Relaxed surfaces of SiZrSb (P4/nmm)

Miller indices refer to the conventional cell with roughly a = 3.8 Å, c = 8.6 Å. A slab's termination, or an adsorbate's site, needn't be the most stable one. Unless it was free, the lattice is the bulk crystal's, which may come from another functional.

A (001) slab (2 Sb, 2 Si and 2 Zr atoms), relaxed in r2SCAN:
6
Lattice="3.7493 0 0 0 3.7493 0 0 0 21.8162" pbc="T T F"
Sb 2.812 2.812 7.632
Zr 0.937 0.937 8.786
Si 2.812 0.937 10.908
Si 0.937 2.812 10.908
Zr 2.812 2.812 13.03
Sb 0.937 0.937 14.184

A (001) slab with H added as an adsorbate (1 H, 4 Sb, 4 Si and 4 Zr atoms), relaxed in r2SCAN with the first 8 atoms held:
13
Lattice="3.7493 3.7493 0 -3.7493 3.7493 0 0 0 21.8162" pbc="T T F"
Sb -0.937 2.812 6.382
Sb 2.812 2.812 6.382
Zr 0.937 0.937 7.536
Zr 0.937 4.687 7.536
Si -0.937 0.937 9.658
Si -2.812 2.812 9.658
Si 0.937 2.812 9.658
Si -0.937 4.687 9.658
Zr -0.937 2.812 11.788
Zr 2.812 2.812 11.788
Sb 0.937 0.937 12.986
Sb 0.937 4.687 12.956
H 0.937 0.937 14.683

A (001) slab with H added as an adsorbate (1 H, 4 Sb, 4 Si and 4 Zr atoms), relaxed in r2SCAN with the first 8 atoms held:
13
Lattice="3.7493 3.7493 0 -3.7493 3.7493 0 0 0 21.8162" pbc="T T F"
Sb -0.937 2.812 6.382
Sb 2.812 2.812 6.382
Zr 0.937 0.937 7.536
Zr 0.937 4.687 7.536
Si -0.937 0.937 9.658
Si -2.812 2.812 9.658
Si 0.937 2.812 9.658
Si -0.937 4.687 9.658
Zr -0.937 2.772 11.795
Zr 2.812 2.852 11.795
H -0.937 0.937 12.772
Sb -2.667 4.687 13.194
Sb 0.792 4.687 13.194
